Relaxed structures from a DFT study of these cases:
- (cyclopentadienyl)tris(dimethylamido)hafnium adsorbed on a full inhibitor layer of diethyl sulfide (bound by Et2S → C2H5S* + C2H5*; 2.5 per nm²) on bare Ru(0001)
- the reaction HfCp(NMe2)3 → C11H22HfN3* + H* (by C-H scission; HfCp(NMe2)3 = (cyclopentadienyl)tris(dimethylamido)hafnium) at a full inhibitor layer of diethyl sulfide (bound by Et2S → C2H5S* + C2H5*; 2.5 per nm²) on bare Ru(0001)
- the reaction HfCp(NMe2)3 → Hf(C5H5)(NMe2)2* + NMe2* (HfCp(NMe2)3 = (cyclopentadienyl)tris(dimethylamido)hafnium) at a full inhibitor layer of diethyl sulfide (bound by Et2S → C2H5S* + C2H5*; 2.5 per nm²) on bare Ru(0001)
- the reaction [C2H5S]* + HfCp(NMe2)3 → NMe2* + [C2H5S]Hf(C5H5)(NMe2)2 (HfCp(NMe2)3 = (cyclopentadienyl)tris(dimethylamido)hafnium) at a full inhibitor layer of diethyl sulfide (bound by Et2S → C2H5S* + C2H5*; 2.5 per nm²) on bare Ru(0001)
- (cyclopentadienyl)tris(dimethylamido)hafnium adsorbed on a full inhibitor layer of diethyl sulfide (bound by Et2S → C2H5S* + C2H5*; 2.5 per nm²), less one molecule per cell, on bare Ru(0001)
- the reaction HfCp(NMe2)3 → C11H22HfN3* + H* (by C-H scission; HfCp(NMe2)3 = (cyclopentadienyl)tris(dimethylamido)hafnium) at a full inhibitor layer of diethyl sulfide (bound by Et2S → C2H5S* + C2H5*; 2.5 per nm²), less one molecule per cell, on bare Ru(0001)

They can include metastable forms and reference structures, such as a clean host or a free molecule. Learned potentials proposed many of the starting structures, and made any amorphous part.

A slab (C27H63HfN3Ru100S4), relaxed in r2SCAN+rVV10 with the first 50 atoms held:
198
Lattice="13.485 0 0 -6.7425 11.6784 0 0 0 30" pbc="T T F"
Ru 0 1.557 6
Ru 2.697 1.557 6
Ru 5.394 1.557 6
Ru 8.091 1.557 6
Ru 10.788 1.557 6
Ru -1.349 3.893 6
Ru 1.348 3.893 6
Ru 4.045 3.893 6
Ru 6.742 3.893 6
Ru 9.439 3.893 6
Ru -2.697 6.229 6
Ru 0 6.229 6
Ru 2.697 6.229 6
Ru 5.394 6.229 6
Ru 8.091 6.229 6
Ru -4.046 8.564 6
Ru -1.349 8.564 6
Ru 1.348 8.564 6
Ru 4.045 8.564 6
Ru 6.742 8.564 6
Ru -5.394 10.9 6
Ru -2.697 10.9 6
Ru 0 10.9 6
Ru 2.697 10.9 6
Ru 5.394 10.9 6
Ru 1.348 0.779 8.126
Ru 4.045 0.779 8.126
Ru 6.742 0.779 8.126
Ru 9.439 0.779 8.126
Ru 12.136 0.779 8.126
Ru 0 3.114 8.126
Ru 2.697 3.114 8.126
Ru 5.394 3.114 8.126
Ru 8.091 3.114 8.126
Ru 10.788 3.114 8.126
Ru -1.349 5.45 8.126
Ru 1.348 5.45 8.126
Ru 4.045 5.45 8.126
Ru 6.742 5.45 8.126
Ru 9.439 5.45 8.126
Ru -2.697 7.786 8.126
Ru 0 7.786 8.126
Ru 2.697 7.786 8.126
Ru 5.394 7.786 8.126
Ru 8.091 7.786 8.126
Ru -4.046 10.121 8.126
Ru -1.349 10.121 8.126
Ru 1.348 10.121 8.126
Ru 4.045 10.121 8.126
Ru 6.742 10.121 8.126
Ru 5.398 1.546 10.246
Ru 0.001 1.554 10.232
Ru 2.694 1.567 10.246
Ru 10.789 1.572 10.243
Ru 1.35 3.892 10.234
Ru 4.036 3.889 10.245
Ru 6.743 3.897 10.246
Ru 0.004 6.227 10.24
Ru 5.406 6.218 10.229
Ru 8.088 6.227 10.245
Ru 6.747 8.545 10.245
Ru -4.042 8.563 10.238
Ru 4.052 8.565 10.229
Ru -5.38 10.899 10.247
Ru -0.011 10.888 10.245
Ru 2.698 10.913 10.227
Ru 5.384 10.91 10.234
Ru 8.102 1.573 10.266
Ru -1.365 3.884 10.276
Ru 9.437 3.878 10.261
Ru -2.691 6.224 10.261
Ru 2.703 6.221 10.268
Ru -1.341 8.566 10.253
Ru 1.344 8.563 10.276
Ru -2.69 10.884 10.268
Ru 6.739 10.121 12.249
Ru 1.365 0.751 12.309
Ru 4.023 0.783 12.281
Ru 6.743 0.782 12.265
Ru 12.129 0.757 12.31
Ru 0.013 3.091 12.316
Ru 2.782 3.099 12.338
Ru 5.402 3.09 12.283
Ru 8.052 3.118 12.303
Ru -1.362 5.439 12.327
Ru 1.397 5.413 12.32
Ru 4.052 5.441 12.296
Ru 6.721 5.441 12.323
Ru 9.446 5.425 12.29
Ru -2.707 7.799 12.314
Ru 0.011 7.798 12.338
Ru 2.708 7.781 12.303
Ru 5.406 7.785 12.296
Ru 8.067 7.765 12.319
Ru -4.05 10.125 12.328
Ru 4.071 10.115 12.278
Ru 1.356 10.158 12.302
Ru 9.415 0.701 12.355
Ru -1.319 10.144 12.37
Ru 10.771 3.147 12.475
H 9.401 2.29 13.286
S 0.022 1.466 14.007
S 0.073 6.197 13.999
C 3.913 2.412 14.088
S -4.085 8.538 14.052
S 4.228 8.682 14.081
H 4.06 1.297 14.242
H 1.579 10.493 14.232
C 2.109 11.507 14.237
H 4.967 2.806 14.251
H 4.309 5.099 14.321
H 9.122 5.24 14.258
C 6.529 5.317 14.448
C -1.334 10.499 14.512
H 7.2 1.243 14.579
C 10.967 3.234 14.741
H -2.401 10.61 14.725
H 3.051 11.249 14.733
H -0.899 11.476 14.727
H -1.549 3.746 14.817
H 7.012 4.385 14.761
H 7.148 6.142 14.807
H 11.07 2.182 15.004
C 5.129 5.442 15.007
H -2.837 5.778 15.04
C 8.04 0.767 15.111
C 9.733 5.2 15.219
H 4.888 6.477 15.238
H 2.146 2.331 15.312
C 3.096 2.857 15.309
H 2.867 3.921 15.28
H -1.163 8.475 15.256
H 0.35 9.346 15.29
H 8.674 1.605 15.415
C -0.727 9.458 15.438
H 2.596 6.158 15.534
H 6.122 8.956 15.482
H -5.971 10.81 15.518
N 9.99 3.849 15.584
C 5.093 9.284 15.621
H 5.058 10.373 15.551
C 0.017 1.119 15.833
C 0.46 6.116 15.799
H 1.876 7.735 15.812
H 4.957 4.832 15.903
C -3.844 8.484 15.909
H 2.009 0.285 15.98
H 7.622 0.278 16
H 9.109 5.717 15.956
H 12.465 0.884 16.08
H 0.381 5.056 16.053
C 1.825 6.684 16.096
H -3.076 7.726 16.051
H 3.622 2.637 16.247
H 6.66 2.741 16.221
H 7.803 7.377 16.246
H -3.419 9.453 16.171
C -5.77 11.672 16.156
H 0.273 2.058 16.33
H -0.33 6.672 16.304
H -0.893 9.716 16.496
C 8.393 8.17 16.709
H 7.754 9.043 16.818
H -1.76 5.098 16.929
C 4.487 8.774 16.909
H 4.491 7.684 16.955
H 3.457 9.115 17.025
H 6.912 5.266 17.071
H 9.362 0.265 17.222
C 6.982 3.047 17.205
H 2.043 6.597 17.165
H -5.876 11.374 17.205
H 4.299 11.471 17.475
Hf 9.464 3.407 17.558
C 7.11 4.381 17.656
H 8.68 7.833 17.71
H 5.062 9.148 17.761
C 10.211 0.381 17.893
N 10.595 1.768 18.047
C -1.847 5.435 17.961
H -1.957 6.533 17.956
H 7.362 1.111 18.244
C 7.357 2.19 18.268
H 12.588 1.218 18.481
H -0.89 5.215 18.464
N 10.527 4.786 18.62
C 11.776 1.838 18.891
H 3.21 11.593 18.859
H -1.347 2.861 18.98
C 7.55 4.347 18.998
C 7.701 2.997 19.38
H 7.749 5.212 19.611
H 11.571 1.457 19.905
C 10.471 5.189 20.007
H -3.222 6.265 20.114
H 8.043 2.635 20.339
H -2.051 5 20.504
H 9.709 4.637 20.555

A slab (C16H40Ru100S4), relaxed in r2SCAN+rVV10 with the first 50 atoms held:
160
Lattice="13.485 0 0 -6.7425 11.6784 0 0 0 25" pbc="T T F"
Ru 0 1.557 6
Ru 2.697 1.557 6
Ru 5.394 1.557 6
Ru 8.091 1.557 6
Ru 10.788 1.557 6
Ru -1.349 3.893 6
Ru 1.348 3.893 6
Ru 4.045 3.893 6
Ru 6.742 3.893 6
Ru 9.439 3.893 6
Ru -2.697 6.229 6
Ru 0 6.229 6
Ru 2.697 6.229 6
Ru 5.394 6.229 6
Ru 8.091 6.229 6
Ru -4.046 8.564 6
Ru -1.349 8.564 6
Ru 1.348 8.564 6
Ru 4.045 8.564 6
Ru 6.742 8.564 6
Ru -5.394 10.9 6
Ru -2.697 10.9 6
Ru 0 10.9 6
Ru 2.697 10.9 6
Ru 5.394 10.9 6
Ru 1.348 0.779 8.126
Ru 4.045 0.779 8.126
Ru 6.742 0.779 8.126
Ru 9.439 0.779 8.126
Ru 12.136 0.779 8.126
Ru 0 3.114 8.126
Ru 2.697 3.114 8.126
Ru 5.394 3.114 8.126
Ru 8.091 3.114 8.126
Ru 10.788 3.114 8.126
Ru -1.349 5.45 8.126
Ru 1.348 5.45 8.126
Ru 4.045 5.45 8.126
Ru 6.742 5.45 8.126
Ru 9.439 5.45 8.126
Ru -2.697 7.786 8.126
Ru 0 7.786 8.126
Ru 2.697 7.786 8.126
Ru 5.394 7.786 8.126
Ru 8.091 7.786 8.126
Ru -4.046 10.121 8.126
Ru -1.349 10.121 8.126
Ru 1.348 10.121 8.126
Ru 4.045 10.121 8.126
Ru 6.742 10.121 8.126
Ru 10.783 1.543 10.248
Ru 0.006 1.553 10.236
Ru 2.698 1.566 10.238
Ru 5.408 1.557 10.243
Ru 1.347 3.897 10.244
Ru 9.439 3.882 10.248
Ru 0.001 6.223 10.228
Ru 2.7 6.221 10.248
Ru 5.395 6.224 10.223
Ru -4.041 8.563 10.237
Ru -1.341 8.56 10.241
Ru 4.053 8.564 10.235
Ru -0.009 10.897 10.248
Ru 8.098 1.555 10.275
Ru -1.352 3.892 10.272
Ru 4.044 3.898 10.254
Ru 6.742 3.904 10.264
Ru -2.691 6.221 10.251
Ru 8.08 6.234 10.255
Ru 6.747 8.548 10.251
Ru 1.346 8.553 10.264
Ru -5.379 10.901 10.252
Ru -2.692 10.888 10.266
Ru 2.702 10.907 10.263
Ru 5.382 10.902 10.258
Ru 6.743 0.741 12.312
Ru 1.37 0.76 12.31
Ru 4.013 0.792 12.271
Ru 12.138 0.761 12.319
Ru 0.021 3.116 12.315
Ru 2.788 3.116 12.329
Ru 5.365 3.124 12.306
Ru 8.064 3.127 12.295
Ru 10.785 3.117 12.3
Ru -1.364 5.434 12.333
Ru 1.403 5.425 12.336
Ru 4.056 5.434 12.285
Ru 9.44 5.431 12.29
Ru 5.435 7.75 12.321
Ru -2.689 7.796 12.305
Ru 0.007 7.796 12.335
Ru 2.715 7.772 12.312
Ru 8.077 7.786 12.337
Ru -4.032 10.147 12.344
Ru 1.339 10.121 12.287
Ru 4.064 10.14 12.332
Ru 6.755 10.117 12.26
Ru -1.286 10.169 12.347
Ru 9.461 0.819 12.369
Ru 6.802 5.427 12.352
S 0.043 1.485 14.022
S 0.002 6.143 14.016
S -4.002 8.544 14.022
S 4.1 8.527 14.011
C 3.946 2.538 14.097
C 7.939 4.785 14.084
H 6.41 0.481 14.238
H 5.055 2.81 14.218
H 9.011 5.158 14.225
C -0.635 11.052 14.216
H 3.951 1.435 14.317
H 10.435 3.188 14.329
H 8.051 3.67 14.263
H 1.411 10.204 14.428
C 9.5 1.137 14.507
H 8.46 1.195 14.836
H -1.567 11.091 14.793
H 9.916 0.205 14.903
C 10.288 2.327 15.039
C 0.443 10.287 14.973
H 3.409 4.316 15.206
H 0.122 9.265 15.181
H 11.293 2.048 15.347
H 2.178 3.067 15.268
C 3.257 3.236 15.279
H 6.161 4.92 15.332
C 7.177 5.319 15.308
H 7.102 6.407 15.257
H 6.759 10.509 15.254
H -0.146 4.477 15.679
H 5.231 11.287 15.664
C 0.203 0.907 15.782
C -0.201 5.566 15.761
C -3.588 8.267 15.803
C 4.334 8.261 15.824
H 9.79 2.816 15.887
H -3.61 7.181 15.927
H -2.558 8.615 15.908
H 0.723 10.781 15.914
C 6.289 11.233 15.928
H 1.275 0.882 15.985
H 4.268 7.179 15.957
H 5.358 8.579 16.033
H -1.216 5.848 16.051
H 3.657 2.889 16.241
H 7.679 5.041 16.245
H 1.853 5.957 16.28
H -0.263 1.67 16.411
H 2.299 8.716 16.354
H 3.393 10.092 16.482
H 7.916 8.637 16.567
C 3.307 9.015 16.638
H -4.518 10.057 16.561
C 0.854 6.144 16.677
C -4.546 8.979 16.73
H 0.725 7.222 16.785
H 6.383 10.867 16.955
H 0.787 5.693 17.67
H 3.441 8.81 17.703
H -4.283 8.785 17.773

A slab (C27H63HfN3Ru100S4), relaxed in r2SCAN+rVV10 with the first 50 atoms held:
198
Lattice="13.485 0 0 -6.7425 11.6784 0 0 0 30" pbc="T T F"
Ru 0 1.557 6
Ru 2.697 1.557 6
Ru 5.394 1.557 6
Ru 8.091 1.557 6
Ru 10.788 1.557 6
Ru -1.349 3.893 6
Ru 1.348 3.893 6
Ru 4.045 3.893 6
Ru 6.742 3.893 6
Ru 9.439 3.893 6
Ru -2.697 6.229 6
Ru 0 6.229 6
Ru 2.697 6.229 6
Ru 5.394 6.229 6
Ru 8.091 6.229 6
Ru -4.046 8.564 6
Ru -1.349 8.564 6
Ru 1.348 8.564 6
Ru 4.045 8.564 6
Ru 6.742 8.564 6
Ru -5.394 10.9 6
Ru -2.697 10.9 6
Ru 0 10.9 6
Ru 2.697 10.9 6
Ru 5.394 10.9 6
Ru 1.348 0.779 8.126
Ru 4.045 0.779 8.126
Ru 6.742 0.779 8.126
Ru 9.439 0.779 8.126
Ru 12.136 0.779 8.126
Ru 0 3.114 8.126
Ru 2.697 3.114 8.126
Ru 5.394 3.114 8.126
Ru 8.091 3.114 8.126
Ru 10.788 3.114 8.126
Ru -1.349 5.45 8.126
Ru 1.348 5.45 8.126
Ru 4.045 5.45 8.126
Ru 6.742 5.45 8.126
Ru 9.439 5.45 8.126
Ru -2.697 7.786 8.126
Ru 0 7.786 8.126
Ru 2.697 7.786 8.126
Ru 5.394 7.786 8.126
Ru 8.091 7.786 8.126
Ru -4.046 10.121 8.126
Ru -1.349 10.121 8.126
Ru 1.348 10.121 8.126
Ru 4.045 10.121 8.126
Ru 6.742 10.121 8.126
Ru 0.003 1.539 10.237
Ru 2.687 1.551 10.228
Ru 10.769 1.554 10.232
Ru -1.352 3.888 10.249
Ru 9.446 3.89 10.245
Ru -2.688 6.231 10.23
Ru 0.002 6.223 10.219
Ru 8.099 6.226 10.248
Ru -4.047 8.56 10.234
Ru 4.048 8.556 10.237
Ru -2.696 10.898 10.244
Ru 5.399 1.565 10.262
Ru 8.086 1.552 10.277
Ru 1.345 3.878 10.265
Ru 4.048 3.878 10.253
Ru 6.725 3.882 10.254
Ru 2.696 6.223 10.257
Ru 5.398 6.225 10.262
Ru -1.349 8.563 10.252
Ru 1.339 8.562 10.253
Ru 6.745 8.555 10.254
Ru -5.394 10.931 10.27
Ru -0.01 10.898 10.253
Ru 2.7 10.912 10.265
Ru 5.383 10.901 10.251
Ru 4.003 0.788 12.282
Ru 6.745 0.757 12.296
Ru 12.143 0.781 12.303
Ru -0.005 3.111 12.287
Ru 2.676 3.14 12.283
Ru 8.126 3.126 12.297
Ru 10.808 3.111 12.279
Ru -1.388 5.402 12.323
Ru 1.379 5.418 12.346
Ru 4.023 5.42 12.281
Ru 9.42 5.383 12.305
Ru 6.764 5.471 12.279
Ru -2.709 7.78 12.317
Ru -0.003 7.796 12.32
Ru 2.704 7.784 12.308
Ru 5.417 7.76 12.34
Ru 8.063 7.77 12.327
Ru -4.035 10.118 12.295
Ru -1.301 10.144 12.348
Ru 1.329 10.123 12.273
Ru 4.049 10.125 12.313
Ru 6.74 10.13 12.265
Ru 9.443 0.762 12.374
Ru 5.397 3.136 12.395
Ru 1.383 0.778 12.606
S -0.037 6.19 13.984
S -4.097 8.581 14.023
H 3.934 0.811 14.136
C 8.532 4.709 14.135
S 4.045 8.451 14.065
H 8.272 3.604 14.206
C 2.79 0.938 14.264
S -0.256 1.022 14.298
N 5.429 3.418 14.437
H 7.575 5.22 14.392
C 9.373 0.366 14.511
H 2.559 3.142 14.49
H 4.077 5.03 14.538
C -1.021 10.542 14.459
H -0.642 11.569 14.593
H 3.288 11.185 14.675
H 8.362 0.009 14.754
H -2.054 10.562 14.826
H 2.579 0.055 14.881
H 6.625 1.762 14.883
H 0.82 9.444 14.914
H 7.104 10.449 14.918
C 2.641 2.21 15.084
H 10.443 4.365 15.09
C 4.91 4.55 15.088
H 10.75 1.883 15.253
C 6.224 2.676 15.324
C 9.541 4.952 15.262
H 9.842 6.001 15.283
C -0.189 9.597 15.314
H 5.421 10.814 15.324
H -0.948 3.868 15.376
H 5.643 5.322 15.372
H -0.654 8.612 15.353
C 6.444 11.192 15.379
C 9.765 1.468 15.487
H 9.055 2.295 15.483
H 1.733 2.172 15.688
H 3.504 2.377 15.745
H 3.234 6.952 15.746
H 7.049 3.229 15.796
C -0.348 5.899 15.785
C 3.907 7.811 15.816
H 6.988 8.456 15.778
C -4.352 8.66 15.871
H 0.695 4.022 15.973
H -1.33 6.34 15.974
H 7.845 6.936 15.963
H 4.452 4.213 16.112
C -0.316 4.416 16.079
H 4.908 7.463 16.082
H -4.342 9.722 16.129
H 5.56 2.339 16.21
H 9.147 4.682 16.255
H 0.41 6.466 16.332
C 7.838 7.982 16.27
H -3.474 8.186 16.317
H -0.08 9.968 16.348
H 2.423 9.252 16.448
H 9.806 1.083 16.52
C 3.393 8.87 16.769
H 4.082 9.716 16.83
C -6.636 11.518 16.804
H 1.136 0.203 16.854
H -1.956 11.518 16.964
H -0.674 4.211 17.093
H 7.167 4.965 17.136
H 12.942 0.615 17.219
H 3.512 1.016 17.271
H 7.697 8.028 17.355
H 6.772 10.631 17.441
C 4.272 0.39 17.762
H 3.279 8.454 17.777
C 6.731 4.709 18.089
H 1.357 4.817 18.051
Hf 4.782 3.123 18.186
H 2.972 5.497 18.179
H 5.149 6.256 18.311
H 0.986 2.441 18.447
H -3.01 11.353 18.397
H 0.082 11.551 18.383
N 5.203 1.201 18.546
N 2.837 3.435 18.634
C 2.283 4.781 18.633
H 7.903 2.926 18.709
C 5.664 5.396 18.717
C 7.126 3.645 18.928
C 1.852 2.486 19.12
C 6.225 0.379 19.15
H 2.275 1.485 19.199
H 2.052 5.122 19.654
H 6.893 0.98 19.764
H -0.962 11.28 19.784
C 5.386 4.751 19.941
H 1.485 2.776 20.115
C 6.279 3.654 20.065
H 4.613 5.02 20.644
H 6.31 2.961 20.892

A slab (C27H63HfN3Ru100S4), relaxed in r2SCAN+rVV10 with the first 50 atoms held:
198
Lattice="13.485 0 0 -6.7425 11.6784 0 0 0 30" pbc="T T F"
Ru 0 1.557 6
Ru 2.697 1.557 6
Ru 5.394 1.557 6
Ru 8.091 1.557 6
Ru 10.788 1.557 6
Ru -1.349 3.893 6
Ru 1.348 3.893 6
Ru 4.045 3.893 6
Ru 6.742 3.893 6
Ru 9.439 3.893 6
Ru -2.697 6.229 6
Ru 0 6.229 6
Ru 2.697 6.229 6
Ru 5.394 6.229 6
Ru 8.091 6.229 6
Ru -4.046 8.564 6
Ru -1.349 8.564 6
Ru 1.348 8.564 6
Ru 4.045 8.564 6
Ru 6.742 8.564 6
Ru -5.394 10.9 6
Ru -2.697 10.9 6
Ru 0 10.9 6
Ru 2.697 10.9 6
Ru 5.394 10.9 6
Ru 1.348 0.779 8.126
Ru 4.045 0.779 8.126
Ru 6.742 0.779 8.126
Ru 9.439 0.779 8.126
Ru 12.136 0.779 8.126
Ru 0 3.114 8.126
Ru 2.697 3.114 8.126
Ru 5.394 3.114 8.126
Ru 8.091 3.114 8.126
Ru 10.788 3.114 8.126
Ru -1.349 5.45 8.126
Ru 1.348 5.45 8.126
Ru 4.045 5.45 8.126
Ru 6.742 5.45 8.126
Ru 9.439 5.45 8.126
Ru -2.697 7.786 8.126
Ru 0 7.786 8.126
Ru 2.697 7.786 8.126
Ru 5.394 7.786 8.126
Ru 8.091 7.786 8.126
Ru -4.046 10.121 8.126
Ru -1.349 10.121 8.126
Ru 1.348 10.121 8.126
Ru 4.045 10.121 8.126
Ru 6.742 10.121 8.126
Ru 0.002 1.542 10.223
Ru 2.682 1.547 10.245
Ru 10.784 1.56 10.209
Ru 4.041 3.872 10.246
Ru 6.731 3.878 10.25
Ru 9.445 3.904 10.245
Ru -2.693 6.229 10.24
Ru 0.002 6.23 10.222
Ru -4.05 8.555 10.233
Ru 4.044 8.559 10.233
Ru 6.739 8.554 10.247
Ru -0.013 10.897 10.245
Ru 2.71 10.905 10.248
Ru 5.394 1.559 10.276
Ru 8.092 1.559 10.266
Ru -1.34 3.894 10.25
Ru 1.351 3.872 10.265
Ru 2.691 6.229 10.253
Ru 5.405 6.228 10.252
Ru 8.082 6.218 10.263
Ru -1.346 8.572 10.26
Ru 1.336 8.564 10.264
Ru -5.399 10.925 10.275
Ru -2.691 10.893 10.254
Ru 5.389 10.901 10.256
Ru 9.4 0.748 12.317
Ru 4.006 0.786 12.302
Ru 6.764 0.789 12.295
Ru 12.098 0.766 12.292
Ru 0.007 3.107 12.316
Ru 2.695 3.145 12.288
Ru 8.157 3.133 12.298
Ru 10.784 3.098 12.26
Ru -1.36 5.419 12.311
Ru 1.387 5.422 12.338
Ru 4.008 5.426 12.253
Ru 6.718 5.393 12.324
Ru 9.444 5.386 12.327
Ru 8.048 7.75 12.315
Ru -2.709 7.767 12.309
Ru 0.002 7.798 12.329
Ru 2.698 7.791 12.318
Ru 5.415 7.775 12.331
Ru -4.046 10.101 12.295
Ru 1.341 10.148 12.286
Ru 4.061 10.133 12.327
Ru 6.738 10.124 12.275
Ru 5.385 3.17 12.352
Ru -1.333 10.134 12.384
Ru 1.408 0.753 12.602
S 0.009 6.198 13.988
S -4.107 8.5 13.997
S 4.058 8.541 14.044
C 8.327 0.116 14.085
H 3.916 0.699 14.146
S -0.24 1.408 14.117
H 8.524 3.551 14.238
N 5.784 4.161 14.243
H 7.295 0.534 14.261
C 2.774 0.842 14.284
C 9.1 4.524 14.26
H 4.398 5.781 14.342
H 1.421 10.686 14.263
H 2.746 3.012 14.62
C -1.386 10.301 14.56
H 6.961 2.481 14.738
H 10.994 3.529 14.739
H 8.39 5.227 14.72
H -2.447 10.417 14.79
H -0.924 11.255 14.821
H -4.185 11.61 14.857
C 4.867 5.01 14.977
H 10.203 0.216 15.164
H 9.272 1.703 15.237
C 2.681 2.066 15.185
C 6.341 3.259 15.183
C 10.294 4.259 15.171
H 0.214 8.964 15.211
C 9.191 0.614 15.251
H -2.617 5.177 15.319
H -1.393 8.274 15.262
C -0.832 9.194 15.433
H 5.811 11.199 15.396
H 4.068 4.445 15.481
C 13.145 0.393 15.685
H 1.73 2.099 15.719
H 5.426 5.591 15.743
H 7.197 7.548 15.744
H 5.527 2.73 15.752
H 1.243 4.256 15.837
C 0.107 6.078 15.831
C -4.304 8.375 15.832
H 7.235 9.301 15.79
H 0.679 0.07 15.913
H 3.485 2.09 15.935
H 7.05 3.825 15.897
H -0.493 4.012 15.856
H 3.44 7.164 15.9
C 3.94 8.134 15.863
H 0.933 6.732 16.127
H -3.813 7.443 16.125
H 8.783 0.313 16.226
H 9.996 3.863 16.157
C 0.308 4.641 16.245
H -0.823 6.497 16.219
H 4.969 8.025 16.213
C 7.711 8.404 16.192
H 2.193 9.355 16.212
H -3.745 9.211 16.261
H 11.556 1.584 16.543
H -0.907 9.435 16.509
C 3.184 9.189 16.64
H 3.718 10.139 16.631
H 6.632 0.006 16.809
C 12.525 1.168 16.829
H 8.449 5.564 16.915
H 5.225 1.054 16.962
H -0.319 1.995 17.141
H 0.325 4.551 17.336
H 7.577 8.39 17.279
C 6.047 0.594 17.525
H 2.658 4.618 17.556
H 12.373 0.512 17.693
H 3.055 8.876 17.682
Hf 6.24 3.444 17.81
C 7.997 5.242 17.841
H 4.134 5.531 17.837
H 6.216 6.571 18.008
N 6.883 1.588 18.2
H 2.57 2.216 18.217
C 3.523 4.712 18.223
H -1.15 11.58 18.246
H 8.496 0.246 18.347
N 4.269 3.467 18.28
C 6.814 5.772 18.422
H 9.345 3.607 18.501
C 8.472 4.217 18.685
C 3.449 2.413 18.846
H 4.01 1.485 18.943
C 7.905 0.922 18.978
H 3.151 5.001 19.218
H 8.584 1.637 19.435
C 6.559 5.072 19.623
H 7.453 0.313 19.773
H 3.084 2.694 19.844
C 7.576 4.097 19.779
H 5.726 5.235 20.29
H 7.655 3.399 20.598

A slab (C16H40Ru100S4), relaxed in r2SCAN+rVV10 with the first 50 atoms held:
160
Lattice="13.485 0 0 -6.7425 11.6784 0 0 0 25" pbc="T T F"
Ru 0 1.557 6
Ru 2.697 1.557 6
Ru 5.394 1.557 6
Ru 8.091 1.557 6
Ru 10.788 1.557 6
Ru -1.349 3.893 6
Ru 1.348 3.893 6
Ru 4.045 3.893 6
Ru 6.742 3.893 6
Ru 9.439 3.893 6
Ru -2.697 6.229 6
Ru 0 6.229 6
Ru 2.697 6.229 6
Ru 5.394 6.229 6
Ru 8.091 6.229 6
Ru -4.046 8.564 6
Ru -1.349 8.564 6
Ru 1.348 8.564 6
Ru 4.045 8.564 6
Ru 6.742 8.564 6
Ru -5.394 10.9 6
Ru -2.697 10.9 6
Ru 0 10.9 6
Ru 2.697 10.9 6
Ru 5.394 10.9 6
Ru 1.348 0.779 8.126
Ru 4.045 0.779 8.126
Ru 6.742 0.779 8.126
Ru 9.439 0.779 8.126
Ru 12.136 0.779 8.126
Ru 0 3.114 8.126
Ru 2.697 3.114 8.126
Ru 5.394 3.114 8.126
Ru 8.091 3.114 8.126
Ru 10.788 3.114 8.126
Ru -1.349 5.45 8.126
Ru 1.348 5.45 8.126
Ru 4.045 5.45 8.126
Ru 6.742 5.45 8.126
Ru 9.439 5.45 8.126
Ru -2.697 7.786 8.126
Ru 0 7.786 8.126
Ru 2.697 7.786 8.126
Ru 5.394 7.786 8.126
Ru 8.091 7.786 8.126
Ru -4.046 10.121 8.126
Ru -1.349 10.121 8.126
Ru 1.348 10.121 8.126
Ru 4.045 10.121 8.126
Ru 6.742 10.121 8.126
Ru 0.002 1.543 10.226
Ru 2.682 1.548 10.245
Ru 10.78 1.561 10.216
Ru -2.696 6.228 10.241
Ru 0.001 6.227 10.226
Ru 2.699 6.225 10.245
Ru 5.395 6.228 10.25
Ru 8.096 6.217 10.232
Ru -4.049 8.556 10.228
Ru 4.045 8.559 10.233
Ru 6.738 8.558 10.245
Ru -0.016 10.898 10.244
Ru 5.399 1.557 10.254
Ru 8.096 1.561 10.267
Ru -1.344 3.894 10.262
Ru 1.351 3.871 10.272
Ru 4.047 3.886 10.255
Ru 6.731 3.88 10.251
Ru 9.438 3.899 10.251
Ru -1.344 8.57 10.257
Ru 1.337 8.56 10.258
Ru -5.397 10.927 10.277
Ru -2.689 10.889 10.252
Ru 2.71 10.907 10.253
Ru 5.387 10.902 10.26
Ru 9.397 0.736 12.332
Ru 4.02 0.788 12.294
Ru 6.76 0.804 12.305
Ru 12.092 0.761 12.299
Ru -0.003 3.108 12.324
Ru 5.398 3.137 12.29
Ru 10.771 3.106 12.281
Ru 2.73 3.151 12.3
Ru 8.096 3.152 12.331
Ru -1.366 5.421 12.315
Ru 1.395 5.427 12.332
Ru 4.056 5.4 12.291
Ru 9.414 5.374 12.337
Ru 6.7 5.456 12.273
Ru 8.051 7.74 12.307
Ru -2.714 7.768 12.31
Ru 0.004 7.792 12.328
Ru 2.706 7.782 12.312
Ru 5.42 7.755 12.337
Ru -4.047 10.103 12.296
Ru 1.336 10.143 12.285
Ru 4.06 10.133 12.332
Ru 6.738 10.125 12.277
Ru -1.337 10.13 12.384
Ru 1.422 0.752 12.588
S 0.024 6.19 13.992
S -4.113 8.482 13.998
S 4.067 8.495 14.038
C 8.292 0.09 14.054
H 3.94 0.689 14.125
S -0.208 1.446 14.084
H 7.28 0.584 14.219
C 8.915 4.423 14.226
H 1.304 10.657 14.182
C 2.805 0.898 14.259
H 8.199 3.524 14.253
H 2.866 3.097 14.53
H 10.722 3.228 14.617
C -1.404 10.303 14.561
H 8.298 5.173 14.737
H -2.467 10.387 14.791
H -0.967 11.266 14.835
H 2.558 0.018 14.865
C 2.779 2.159 15.114
C 10.122 4.035 15.076
H -2.683 4.881 15.198
H 0.233 9.01 15.176
C 9.092 0.444 15.312
H -1.351 8.273 15.289
H 3.33 11.645 15.278
H 9.241 1.521 15.375
C -0.811 9.212 15.428
H 5.911 11.308 15.477
H 7.154 7.514 15.635
C -0.317 0.56 15.724
H 1.85 2.246 15.677
H 1.988 4.87 15.741
H 3.644 6.873 15.702
H 3.621 2.178 15.816
C 0.258 6.149 15.827
C 3.99 7.905 15.795
C -4.3 8.187 15.811
H 0.467 4.014 15.949
H 0.709 0.333 16.022
H -3.868 7.199 15.986
H 7.306 9.239 15.964
H 9.829 3.669 16.071
H 0.793 7.068 16.069
H 8.572 0.115 16.222
C 1.017 4.91 16.237
H 5.015 7.903 16.163
C 7.724 8.256 16.198
H 2.104 8.9 16.155
H -0.741 6.199 16.263
H -3.684 8.938 16.311
H 11.435 1.65 16.412
H -0.857 9.477 16.496
C 3.073 8.762 16.64
C 12.43 1.375 16.764
H 3.502 9.75 16.812
H -0.515 2.291 17.01
H 1.173 4.904 17.321
H 7.601 8.07 17.269
H 2.902 8.287 17.611
H 12.317 0.792 17.682
